Relaxed structures from a DFT study of the etch step *Hf + *NH2 + HBr(g) → *Hf-Br + NH3(g) (HBr turning NH2 into NH3) on aminated monoclinic HfO2(001), with 3.8 bridging NH2 and 3.8 bridging OH per nm²

They can include metastable forms and reference structures, such as a clean host or a free molecule. Learned potentials proposed many of the starting structures, and made any amorphous part.

A slab (BrH22Hf32N7O64), relaxed in r2SCAN+rVV10 with the first 40 atoms held:
126
Lattice="10.179 0 0 0 10.3684 0 0 0 27.5" pbc="T T F"
H 4.28 1.05 6
H 9.37 1.05 6
H 4.29 6.23 6
H 9.37 6.23 6
H 3.1 2.05 6.49
H 8.19 2.05 6.49
H 3.1 7.23 6.49
H 8.19 7.23 6.49
N 3.77 1.36 6.82
N 8.86 1.36 6.81
N 3.77 6.54 6.81
N 8.86 6.54 6.81
O 4.43 3.96 7.26
O 9.52 3.96 7.26
O 4.43 9.15 7.26
O 9.52 9.15 7.26
H 0.52 0.02 7.37
H 5.61 0.02 7.37
H 0.52 5.2 7.37
H 5.61 5.2 7.37
O 1.15 0.74 7.64
O 6.23 0.74 7.64
O 1.15 5.92 7.64
O 6.23 5.92 7.64
Hf 2.99 4.97 8.16
Hf 8.08 4.97 8.16
Hf 2.99 10.16 8.16
Hf 8.08 10.16 8.16
Hf 5.07 2.41 8.38
Hf 10.16 2.41 8.38
Hf 5.07 7.6 8.38
Hf 10.16 7.6 8.38
O 1.78 3.38 8.64
O 6.86 3.38 8.64
O 1.77 8.57 8.64
O 6.86 8.57 8.64
O 3.57 1.24 9.47
O 8.66 1.24 9.47
O 3.57 6.42 9.47
O 8.66 6.42 9.47
O 4.038 3.893 9.776
O 9.126 3.894 9.773
O 4.038 9.081 9.774
O 9.122 9.08 9.785
O 0.778 1.689 10.33
O 5.87 1.686 10.329
O 0.779 6.875 10.324
O 5.868 6.875 10.327
Hf 2.464 2.772 10.658
Hf 7.551 2.773 10.657
Hf 2.459 7.962 10.654
Hf 7.547 7.959 10.664
Hf 4.701 0.219 11.111
Hf 9.785 0.224 11.117
Hf 4.696 5.403 11.106
Hf 9.785 5.408 11.105
O 1.318 4.299 11.365
O 6.41 4.3 11.364
O 1.319 9.488 11.367
O 6.414 9.484 11.379
O 3.134 1.331 12.048
O 8.215 1.335 12.049
O 3.126 6.518 12.042
O 8.217 6.52 12.045
O 3.623 3.838 12.333
O 8.713 3.842 12.329
O 3.622 9.024 12.325
O 8.712 9.032 12.369
O 0.343 0.872 13.019
O 5.432 0.859 13.022
O 5.426 6.046 13.008
O 0.335 6.05 13.007
Hf 2.052 4.943 13.266
Hf 7.145 4.95 13.266
Hf 2.057 10.132 13.272
Hf 7.145 10.129 13.293
Hf 4.29 2.396 13.723
Hf 9.376 2.409 13.713
Hf 4.271 7.577 13.7
Hf 9.385 7.578 13.734
O 0.896 3.464 14.033
O 5.988 3.461 14.029
O 0.908 8.632 14.011
O 5.989 8.625 14.023
O 2.715 1.27 14.614
O 7.825 1.273 14.611
O 2.707 6.451 14.603
O 7.793 6.464 14.605
O 3.187 3.928 14.903
O 8.281 3.949 14.905
O 3.205 9.116 14.896
O 8.257 9.121 14.999
O 4.973 1.806 15.747
O 4.954 6.985 15.718
O 10.066 6.983 15.727
O 10.047 1.837 15.756
Hf 1.69 2.762 15.991
Hf 6.769 2.767 15.991
Hf 1.684 7.941 15.981
Hf 6.722 7.902 15.967
Hf 3.767 0.204 16.229
Hf 8.879 0.257 16.245
Hf 3.743 5.384 16.228
Hf 8.838 5.405 16.237
O 0.593 9.689 16.564
O 0.524 4.449 16.689
O 5.598 4.441 16.69
O 5.646 9.609 16.691
H 1.2 0.02 16.929
H 1.138 5.167 16.994
H 6.223 5.165 16.977
O 2.34 1.234 17.135
O 7.42 1.245 17.124
O 2.325 6.411 17.134
O 7.341 6.381 17.1
H 6.257 10.293 17.068
N 2.973 3.824 17.564
N 8.065 3.84 17.569
N 2.983 9.009 17.56
H 3.635 3.133 17.898
H 8.719 3.145 17.908
H 3.635 8.317 17.91
Br 8.312 8.931 18.265
H 2.449 4.138 18.373
H 7.538 4.156 18.375
H 2.447 9.325 18.361

A slab (BrH22Hf32N7O64), relaxed in r2SCAN+rVV10 with the first 40 atoms held:
126
Lattice="10.179 0 0 0 10.3684 0 0 0 27.5" pbc="T T F"
H 9.373 1.047 6
H 4.284 1.05 6.001
H 4.287 6.232 6
H 9.374 6.232 6.001
H 3.098 2.048 6.49
H 8.188 2.046 6.488
H 3.101 7.231 6.486
H 8.187 7.23 6.488
N 3.767 1.36 6.815
N 8.857 1.359 6.814
N 3.769 6.543 6.813
N 8.856 6.543 6.815
O 4.429 3.962 7.258
O 9.518 3.962 7.258
O 4.428 9.146 7.258
O 9.518 9.146 7.258
H 0.518 0.019 7.366
H 5.608 0.019 7.365
H 0.519 5.203 7.365
H 5.607 5.203 7.37
O 1.145 0.739 7.639
O 6.234 0.739 7.64
O 1.146 5.925 7.638
O 6.234 5.923 7.642
Hf 2.993 4.974 8.156
Hf 8.082 4.974 8.157
Hf 2.992 10.159 8.157
Hf 8.082 10.158 8.157
Hf 5.071 2.413 8.383
Hf 10.161 2.412 8.382
Hf 5.071 7.597 8.383
Hf 10.16 7.596 8.383
O 1.775 3.385 8.637
O 6.864 3.384 8.637
O 1.775 8.568 8.637
O 6.864 8.569 8.637
O 3.574 1.24 9.471
O 8.664 1.239 9.47
O 3.574 6.424 9.47
O 8.663 6.423 9.471
O 4.036 3.894 9.777
O 9.129 3.895 9.772
O 4.041 9.082 9.777
O 9.121 9.076 9.798
O 0.792 1.671 10.313
O 5.875 1.69 10.323
O 0.795 6.861 10.298
O 5.872 6.877 10.327
Hf 2.459 7.964 10.649
Hf 2.463 2.772 10.657
Hf 7.555 2.777 10.653
Hf 7.542 7.967 10.676
Hf 4.715 0.222 11.113
Hf 9.785 0.228 11.119
Hf 4.699 5.404 11.106
Hf 9.784 5.423 11.099
O 1.304 4.285 11.372
O 6.408 4.295 11.368
O 1.295 9.453 11.397
O 6.432 9.497 11.387
O 3.145 1.335 12.046
O 3.134 6.528 12.035
O 8.22 1.342 12.051
O 8.219 6.53 12.055
O 3.617 3.848 12.341
O 8.717 3.86 12.326
O 3.615 9.035 12.33
O 8.715 9.053 12.422
O 0.378 0.922 12.974
O 5.454 0.874 13.012
O 0.373 6.121 12.957
O 5.432 6.054 12.999
Hf 2.041 4.939 13.267
Hf 7.144 4.946 13.269
Hf 2.051 10.137 13.28
Hf 7.168 10.158 13.329
Hf 4.287 2.385 13.72
Hf 9.395 2.424 13.698
Hf 4.253 7.568 13.681
Hf 9.392 7.571 13.765
O 5.979 3.474 14.038
O 5.98 8.641 13.992
O 0.886 3.509 14.065
O 0.834 8.745 14.13
O 2.724 1.25 14.609
O 7.861 1.315 14.62
O 2.703 6.433 14.592
O 7.774 6.46 14.62
O 3.191 3.897 14.93
O 8.286 3.958 14.911
O 3.19 9.08 14.91
O 8.239 9.153 15.141
O 10.134 6.841 15.632
O 5.002 1.77 15.7
O 10.119 1.772 15.673
O 4.948 6.947 15.683
Hf 6.675 7.907 15.896
Hf 1.72 2.747 16.042
Hf 6.777 2.734 15.962
Hf 1.68 7.92 16.003
Hf 3.791 0.182 16.235
Hf 3.735 5.37 16.226
Hf 8.822 5.42 16.267
Hf 8.966 0.345 16.372
O 0.481 4.403 16.743
O 5.618 4.454 16.681
O 5.686 9.546 16.77
O 0.277 9.255 16.855
H 1.097 5.111 17.047
H 6.305 10.316 17.001
O 7.307 1.124 17.077
O 2.486 1.286 17.134
H 6.191 5.106 17.121
O 2.343 6.413 17.139
O 7.552 6.671 17.18
N 8.015 3.808 17.562
N 2.98 3.861 17.609
N 2.929 9.037 17.581
H 0.567 9.606 17.716
H 8.726 3.164 17.91
H 3.602 3.14 17.954
H 3.533 8.329 17.983
H 7.477 4.049 18.388
H 2.448 4.187 18.407
H 2.467 9.491 18.362
Br 9.765 0.934 18.908
